Relaxed crystal structures

Ga2Te2S (Cc), relaxed in r2SCAN+rVV10:
{"group": "Cc", "cell": {"a": 6.949, "b": 12.131, "c": 7.117, "beta": 108.83}, "sites": [["Ga", "4a", 0, 0.0918, 0], ["Ga", "4a", 0.0635, 0.2574, 0.5118], ["Te", "4a", 0.1655, 0.272, 0.9016], ["Te", "4a", 0.1883, 0.0732, 0.3879], ["S", "4a", 0.1621, 0.406, 0.3811]]}

Al2Te2Se (Cc), relaxed in r2SCAN+rVV10:
{"group": "Cc", "cell": {"a": 7.072, "b": 12.392, "c": 7.17, "beta": 108.59}, "sites": [["Al", "4a", 0, 0.088, 0], ["Al", "4a", 0.0532, 0.2573, 0.5064], ["Te", "4a", 0.1591, 0.2638, 0.8958], ["Te", "4a", 0.179, 0.0765, 0.3865], ["Se", "4a", 0.1529, 0.4118, 0.3762]]}
